Relaxed structures from a DFT study of N on O's site in amorphous In-Ga-Zn oxide (In:Ga:Zn = 3:1:1)

They can include metastable forms and reference structures, such as a clean host or a free molecule. Learned potentials proposed many of the starting structures, and made any amorphous part.

A periodic cell (Ga14In42NO97Zn14, charge -1), relaxed in HSE06:
168
Lattice="13.0071 0 0 0 13.0071 0 0 0 13.0071" pbc="T T T"
O 11.821 0.771 0.008
O 2.231 8.515 0.003
O 3.124 5.801 0.062
O 3.644 11.255 0.218
O 8.182 8.335 0.313
O 6.39 10.466 0.312
O 10.342 5.738 0.495
Ga 5.005 6.035 0.467
Ga 11.638 7.071 0.618
Zn 11.501 10.351 0.612
O 6.905 5.49 0.737
Ga 1.794 6.864 0.705
Zn 8.373 10.324 0.671
O 8.914 0.699 0.769
Ga 8.04 2.264 0.823
In 3.239 3.446 0.917
In 1.845 10.343 0.925
In 12.569 2.42 0.969
O 1.179 3.741 1.045
O 1.558 12.598 1.242
O 5.401 7.706 1.272
Ga 3.238 0.367 1.357
Ga 5.059 10.961 1.41
O 6.289 2.242 1.488
O 12.015 8.687 1.52
O 4.477 4.815 1.997
In 7.43 7.271 1.967
O 11.566 11.765 2.083
Zn 9.982 0.025 2.184
O 8.606 3.394 2.238
O 4.766 12.66 2.21
In 6.52 4.204 2.341
O 11.728 3.666 2.357
In 10.069 4.998 2.431
O 8.846 11.238 2.364
O 1.771 6.688 2.511
O 3.402 1.943 2.579
O 11.908 6.38 2.667
O 1.201 10.14 2.833
In 0.427 4.97 2.881
O 4.433 10.124 2.894
O 9.107 6.735 3.032
O 0.275 1.537 3.079
In 0.412 12.182 3.113
In 5.52 1.391 3.255
Ga 12.237 8.095 3.259
In 3.506 5.896 3.479
O 6.423 6.014 3.474
O 7.468 8.985 3.515
Zn 10.528 10.895 3.517
O 10.28 1.135 3.772
Ga 2.004 1.695 3.809
O 2.115 4.255 3.834
O 2.252 12.841 3.886
In 7.594 11.277 4.019
O 7.242 0.408 4.089
O 10.939 9.138 4.146
In 8.594 2.39 4.242
In 11.787 2.634 4.221
O 6.522 3.145 4.236
In 5.502 8.757 4.167
Zn 2.143 9.025 4.154
O 3.685 7.797 4.431
In 3.939 11.7 4.363
O 9.93 4.071 4.464
In 9.156 8.092 4.573
O 0.333 8.166 4.787
O 12.222 11.715 4.8
O 12.555 4.551 4.977
O 4.742 0.595 5.144
O 5.842 10.701 5.122
O 9.325 11.507 5.141
In 6.286 5.177 5.315
O 4.211 5.269 5.354
O 2.812 10.363 5.417
Zn 10.805 12.987 5.437
O 1.949 2.125 5.588
Ga 10.898 5.143 5.64
In 12.41 9.906 5.719
O 10.448 6.912 5.765
In 2.152 4.325 5.921
O 6.108 7.442 5.883
O 11.822 1.713 6.085
In 6.817 0.755 6.185
O 8.673 1.696 6.226
O 8.595 8.985 6.448
O 1.979 6.356 6.496
In 3.965 7.076 6.579
In 3.616 1.381 6.754
Ga 0.583 7.42 6.781
O 7.051 4.34 6.96
Zn 0.409 1.955 7.141
Zn 5.566 10.692 7.102
Ga 7.254 7.93 7.231
O 0.743 9.178 7.172
In 9.129 11.125 7.211
O 3.595 3.495 7.286
O 10.483 4.493 7.325
O 11.025 9.966 7.262
O 7.072 12.082 7.413
In 2.466 10.396 7.452
O 10.578 12.723 7.478
In 10.306 1.859 7.621
O 0.855 3.951 7.613
In 10.285 7.94 7.642
O 5.563 1.592 7.678
O 4.097 11.919 7.694
O 3.73 8.74 7.859
O 8.457 6.814 8.044
O 12.274 6.843 7.982
O 0.967 11.807 7.986
O 2.042 1.422 8.208
O 5.023 6.119 8.192
Zn 12.048 11.565 8.199
In 5.439 3.955 8.266
O 6.349 9.174 8.27
In 8.517 4.783 8.446
In 12.139 4.584 8.555
O 12.058 2.387 8.859
O 9.288 2.935 9.022
In 2.278 3.335 9.028
In 5.614 12.964 9.025
O 8.824 10.797 9.249
In 4.804 7.696 9.506
In 1.9 12.862 9.537
O 6.968 4.012 9.75
O 10.346 8.396 9.691
Ga 7.223 10.094 9.668
O 4.187 3.391 9.892
O 11.949 11.108 10.077
O 2.898 6.885 10.171
O 5.939 11.27 10.185
In 12.133 7.461 10.279
O 3.874 0.189 10.364
O 11.952 5.418 10.425
In 8.203 2.105 10.508
O 0.765 8.657 10.533
Zn 10.237 10.361 10.492
O 2.152 10.962 10.486
O 6.427 1.127 10.625
O 9.896 0.86 10.789
In 11.81 1.669 10.824
O 1.795 4.165 10.822
O 7.428 8.713 10.813
Ga 0.412 10.43 10.839
O 0.617 0.644 10.932
O 8.962 5.688 10.894
In 3.685 5.169 11.089
O 4.255 9.107 11.092
Ga 2.49 8.324 11.18
In 4.131 11.22 11.198
In 4.703 1.972 11.414
N 5.508 6.488 11.515
In 9.146 7.683 11.477
In 7.067 4.998 11.615
Zn 10.418 4.741 11.83
Zn 0.315 4.672 11.888
O 11.827 3.357 12.122
O 11.116 8.003 12.082
O 8.181 3.221 12.268
In 6.06 8.516 12.402
Zn 9.973 12.848 12.396
O 4.774 3.821 12.45
O 9.931 10.875 12.467
O 0.213 10.799 12.65
Zn 0.45 12.799 12.648
O 3.371 1.507 12.949
O 0.224 6.327 12.948
